Relaxed structures: I4/mmm Ba4As2O(001) on R-3m Sb2Te3(0001)

3 cells of Ba4As2O(001) on 5 of Sb2Te3(0001), with [1-10] along [10-10]; the film is strained by +2.1% and −1.7% in the plane and +0.1% along its normal. The learned potential PET-MAD placed the film on the substrate, for up to three pairs of terminations. DFT then relaxed up to 6 Å on each side of the interface, with the rest of the substrate held and the rest of the film rigid, and the same atoms of each slab alone.

The interface (18 As, 36 Ba, 9 O, 30 Sb and 45 Te atoms), relaxed in r2SCAN+rVV10:
138
Lattice="0 7.4168 0 -10.7052 -3.7084 0 0 0 69.12" pbc="T T F"
Te -8.559 0 7.272
Te -4.277 0 7.272
Te -10.701 3.709 7.272
Te -6.418 3.709 7.272
Te -2.136 3.709 7.272
Sb -8.56 -2.469 8.963
Sb -10.701 1.239 8.963
Sb -6.419 1.239 8.963
Sb -2.137 1.239 8.963
Sb -4.278 4.948 8.963
Te -10.703 -1.234 10.935
Te -6.421 -1.234 10.935
Te -8.562 2.474 10.935
Te -4.28 2.474 10.935
Te -2.139 6.183 10.935
Sb -8.564 0 12.903
Sb -4.282 0 12.903
Sb 0 0 12.903
Sb -6.423 3.708 12.903
Sb -2.141 3.708 12.903
Te -8.564 -2.472 14.604
Te -6.423 1.236 14.604
Te -2.141 1.236 14.604
Te -4.282 4.944 14.604
Te 0 4.944 14.604
Te -6.423 -1.236 17.633
Te -8.564 2.472 17.633
Te -4.282 2.472 17.633
Te 0 2.472 17.633
Te -2.141 6.181 17.633
Sb -8.564 0 19.334
Sb -4.282 0 19.334
Sb 0 0 19.334
Sb -6.423 3.708 19.334
Sb -2.141 3.708 19.334
Te -8.564 -2.472 21.308
Te -6.423 1.236 21.308
Te -2.141 1.236 21.308
Te -4.282 4.944 21.308
Te 0 4.944 21.308
Sb -6.423 -1.236 23.282
Sb -8.564 2.472 23.282
Sb -4.282 2.472 23.282
Sb 0 2.472 23.282
Sb -2.141 6.181 23.282
Te -8.564 0 24.983
Te -4.282 0 24.983
Te 0 0 24.983
Te -6.423 3.708 24.983
Te -2.141 3.708 24.983
Te -8.564 -2.472 28.012
Te -6.423 1.236 28.012
Te -2.141 1.236 28.012
Te -4.282 4.944 28.012
Te 0 4.944 28.012
Sb -6.423 -1.236 29.713
Sb -8.564 2.472 29.713
Sb -4.282 2.472 29.713
Sb 0 2.472 29.713
Sb -2.141 6.181 29.713
Te -8.564 -0.007 31.71
Te -4.276 -0.014 31.72
Te -6.421 3.704 31.713
Te 0.001 7.402 31.721
Te -2.137 3.717 31.76
Sb -2.136 1.098 33.605
Sb -8.528 -2.423 33.73
Sb -10.695 1.184 33.674
Sb -6.447 1.287 33.73
Sb -4.299 4.905 33.695
Te -4.284 2.426 35.405
Te -0.002 2.411 35.4
Te -2.138 6.036 35.418
Te -6.468 -1.137 35.481
Te -8.505 2.563 35.472
Ba -9.313 0.432 38.241
Ba -2.199 0.837 38.203
Ba -5.866 4.069 38.228
As -2.213 4.189 38.935
As -9.356 -3.123 38.96
As -5.806 0.604 38.956
O -9.356 0.539 40.947
O -2.221 0.581 40.921
O -5.797 4.24 40.934
Ba -3.996 -1.302 41.062
Ba -0.457 6.114 41.095
Ba -7.544 -1.302 41.205
Ba -7.605 2.407 41.238
Ba -4.014 2.407 41.267
Ba -0.423 2.404 41.274
As -9.358 -3.158 43.605
As -5.79 0.55 43.605
As -2.221 4.259 43.605
Ba -9.36 0.553 44.287
Ba -2.224 0.553 44.287
Ba -5.792 4.261 44.287
Ba -9.361 -3.155 46.87
Ba -5.793 0.553 46.87
Ba -2.224 4.261 46.87
As -9.363 0.552 47.553
As -2.226 0.552 47.553
As -5.794 4.261 47.553
O -9.359 -3.155 49.891
Ba -7.575 -1.302 49.892
Ba -4.007 -1.301 49.892
O -5.791 0.554 49.891
Ba -7.575 2.407 49.892
Ba -4.006 2.407 49.892
Ba -0.439 2.407 49.892
O -2.222 4.262 49.891
Ba -0.438 6.115 49.892
As -9.358 0.55 52.232
As -2.221 0.55 52.232
As -5.79 4.259 52.232
Ba -9.36 -3.156 52.914
Ba -5.792 0.553 52.914
Ba -2.224 4.261 52.914
Ba -9.361 0.553 55.496
Ba -2.224 0.553 55.496
Ba -5.793 4.261 55.496
As -9.363 -3.156 56.179
As -5.794 0.552 56.179
As -2.226 4.261 56.179
Ba -7.574 -1.299 58.662
Ba -3.997 -1.302 58.661
Ba -7.566 2.406 58.661
Ba -4.006 2.409 58.662
Ba -0.429 2.406 58.661
Ba -0.437 6.118 58.662
O -9.35 0.554 59.066
O -2.213 0.554 59.066
O -5.782 4.263 59.066
As -9.352 -3.17 60.901
As -5.784 0.538 60.901
As -2.216 4.247 60.901
Ba -9.36 0.571 61.633
Ba -2.223 0.571 61.633
Ba -5.791 4.279 61.633

The strained slab of I4/mmm Ba4As2O(001) alone (18 As, 36 Ba and 9 O atoms), relaxed in r2SCAN+rVV10:
63
Lattice="0 7.4168 0 -10.7052 -3.7084 0 0 0 38.4" pbc="T T F"
Ba -9.365 0.577 7.516
Ba -2.225 0.621 7.52
Ba -5.781 4.362 7.517
As -9.357 -3.093 8.19
As -5.783 0.579 8.19
As -2.219 4.303 8.19
O -9.357 0.602 10.064
O -2.22 0.606 10.071
O -5.786 4.317 10.067
Ba -7.576 -1.254 10.449
Ba -3.992 -1.259 10.448
Ba -7.566 2.452 10.412
Ba -4.014 2.452 10.431
Ba -0.443 2.467 10.447
Ba -0.424 6.179 10.426
As -9.359 -3.106 12.916
As -5.79 0.603 12.916
As -2.222 4.311 12.916
Ba -9.361 0.605 13.598
Ba -2.224 0.605 13.598
Ba -5.793 4.313 13.598
Ba -9.362 -3.103 16.18
Ba -5.793 0.605 16.18
Ba -2.225 4.314 16.18
As -9.364 0.605 16.863
As -2.227 0.605 16.863
As -5.795 4.313 16.863
O -9.36 -3.102 19.202
Ba -7.575 -1.249 19.203
Ba -4.008 -1.249 19.202
O -5.792 0.606 19.202
Ba -7.576 2.46 19.202
Ba -4.007 2.459 19.203
Ba -0.439 2.46 19.202
O -2.223 4.314 19.202
Ba -0.439 6.167 19.203
As -9.359 0.603 21.543
As -2.222 0.603 21.543
As -5.79 4.311 21.543
Ba -9.361 -3.104 22.224
Ba -5.793 0.605 22.224
Ba -2.224 4.313 22.224
Ba -9.362 0.605 24.807
Ba -2.225 0.605 24.807
Ba -5.793 4.314 24.807
As -9.364 -3.104 25.49
As -5.795 0.605 25.49
As -2.227 4.313 25.49
Ba -7.575 -1.247 27.973
Ba -3.998 -1.25 27.972
Ba -7.566 2.459 27.972
Ba -4.006 2.462 27.973
Ba -0.43 2.459 27.972
Ba -0.438 6.17 27.973
O -9.351 0.607 28.376
O -2.214 0.607 28.376
O -5.783 4.315 28.376
As -9.353 -3.118 30.211
As -5.785 0.591 30.211
As -2.216 4.299 30.211
Ba -9.36 0.623 30.943
Ba -2.223 0.623 30.943
Ba -5.792 4.332 30.943
